Relaxed structures from a DFT study of N on O's site in amorphous In-Ga oxide (In:Ga = 1:1)

They can include metastable forms and reference structures, such as a clean host or a free molecule. Learned potentials proposed many of the starting structures, and made any amorphous part.

A periodic cell (Ga36In36NO107, charge -1), relaxed in HSE06:
180
Lattice="13.3057 0 0 0 13.3057 0 0 0 13.3057" pbc="T T T"
O 2.421 2.637 0.025
In 10.996 12.89 0.024
In 8.746 6.22 0.082
O 11.547 10.857 0.09
O 10.217 7.694 0.355
O 5.254 2.68 0.532
O 2.266 5.837 0.47
In 0.528 1.601 0.567
O 8.056 4.189 0.704
In 5.967 8.285 0.701
Ga 11.834 4.111 0.832
O 6.642 6.237 0.803
O 5.993 10.389 0.879
In 2.86 7.656 1.004
Ga 9.17 2.771 1.058
Ga 7.884 0.032 1.301
O 12.605 5.688 1.304
Ga 3.6 2.811 1.447
Ga 2.28 11.031 1.363
O 9.441 12.465 1.433
O 12.086 0.578 1.486
In 13.012 9.567 1.47
O 1.967 9.276 1.761
O 9.292 9.635 1.835
O 0.023 3.22 1.923
O 8.015 1.719 1.976
O 10.547 3.533 1.967
In 1.182 5.048 1.987
O 0.56 11.352 2.062
O 1.27 0.735 2.341
O 4.581 7.851 2.264
O 9.188 6.28 2.404
O 6.45 13.007 2.363
Ga 9.914 8.006 2.475
O 3.5 11.847 2.502
O 4.051 1.408 2.561
O 2.858 3.963 2.649
In 7.147 5.297 2.615
O 11.788 8.256 2.662
Ga 9.726 11.182 2.716
Ga 12.804 12.679 2.663
In 6.082 1.828 2.826
In 5.543 11.213 2.855
O 5.592 3.913 3.05
Ga 2.83 0.168 3.168
O 11.423 11.442 3.343
O 1.039 6.67 3.385
In 13.172 2.074 3.685
O 8.272 3.906 3.742
O 6.241 9.378 3.694
In 10.157 4.681 3.751
Ga 12.598 7.118 3.845
Ga 4.065 4.373 3.988
Ga 5.108 7.779 4.027
O 8.37 11.319 3.972
O 11.961 5.452 4.205
O 6.565 6.606 4.232
O 12.724 0.152 4.337
O 9.301 8.475 4.28
O 3.743 6.144 4.426
Ga 7.82 9.611 4.582
O 6.851 1.542 4.754
O 11.479 2.913 4.79
O 2.437 0.345 4.916
Ga 2.081 6.709 4.925
O 5.776 12.111 4.876
O 1.01 3.2 4.972
In 7.699 12.995 5.039
Ga 11.516 12.072 5.156
Ga 7.665 3.091 5.264
O 10.068 13.298 5.398
O 3.985 3.288 5.468
O 12.104 7.946 5.453
O 9.095 5.643 5.637
O 1.587 8.421 5.551
O 4.479 8.378 5.699
Ga 10.46 8.707 5.722
Ga 10.607 1.686 5.838
Ga 7.299 5.994 5.788
O 10.527 10.528 5.842
In 12.911 4.438 5.856
O 3.009 11.135 5.934
In 2.404 2.092 6.133
O 6.593 4.304 6.13
O 1.014 5.977 6.226
Ga 2.99 9.382 6.163
O 9.04 2.574 6.326
O 7.841 9.723 6.398
O 12.768 11.811 6.488
In 4.631 12.281 6.51
In 1.429 12.508 6.514
In 0.165 7.81 7.053
O 7.884 12.819 7.111
O 0.823 1.153 7.161
In 4.843 4.005 7.23
O 11.59 5.416 7.211
Ga 9.863 5.96 7.252
O 9.744 7.831 7.282
In 9.259 11.286 7.256
O 3.278 0.264 7.365
O 6.853 6.875 7.369
O 11.269 2.039 7.575
O 3.792 5.736 7.667
In 4.699 7.547 7.695
Ga 7.678 8.688 7.947
O 0.296 3.9 7.981
O 2.974 8.832 7.968
O 3.137 3.032 8.121
Ga 13.021 2.122 8.193
O 12.268 9.14 8.189
O 1.167 11.113 8.182
Ga 12.547 11.047 8.257
O 5.599 11.874 8.336
In 9.468 2.78 8.365
O 5.865 9.047 8.448
O 9.061 4.881 8.595
O 10.827 11.757 8.595
In 2.142 4.904 8.695
Ga 6.947 13.232 8.672
O 5.492 1.163 8.875
Ga 12.362 5.394 8.882
O 0.57 6.512 8.855
O 8.84 9.988 8.852
O 6.007 4.167 9.003
O 7.905 1.698 9.078
In 3.416 1.178 9.218
In 10.457 8.476 9.247
Ga 2.121 9.95 9.185
In 7.242 5.788 9.425
Ga 5.284 10.47 9.442
O 8.176 7.703 9.62
Ga 6.351 2.546 9.701
O 11.008 6.504 9.725
O 12.996 1.363 9.853
O 3.553 10.673 10.131
O 12.082 4.091 10.172
O 7.813 12.66 10.201
O 2.824 6.494 10.319
In 9.649 11.457 10.345
O 12.971 11.565 10.297
O 1.075 9.017 10.358
O 9.865 2.751 10.472
O 5.753 6.967 10.457
O 2.269 13.225 10.523
Ga 1.17 7.231 10.57
O 1.791 3.882 10.674
Ga 0.424 13.17 10.682
In 10.068 4.878 10.779
Ga 6.987 8.31 10.946
O 6.228 9.992 10.938
O 4.12 2.129 10.999
O 10.756 9.585 10.987
In 8.568 1.083 11.308
In 11.554 1.852 11.317
O 10.425 13.245 11.3
Ga 0.167 4.315 11.387
O 8.033 5.304 11.422
O 6.839 2.484 11.493
Ga 4.243 6.561 11.465
Ga 3.205 11.912 11.514
O 0.107 6.116 11.567
In 12.8 10.026 11.636
Ga 3.18 3.485 11.818
O 4.876 12.533 11.938
O 4.524 4.783 12.001
O 8.692 11.082 12.201
O 13.025 0.464 12.305
In 5.378 1.158 12.41
In 6.656 11.383 12.429
O 7.698 8.227 12.639
O 12.697 3.198 12.663
In 6.427 4.279 12.73
O 10.678 5.187 12.763
O 4.288 7.861 12.752
O 7.231 0.141 12.882
O 2.183 11.462 12.906
O 9.866 1.733 13.012
N 0.024 8.578 12.99
In 9.75 9.6 13.032
In 12.109 6.932 13.05
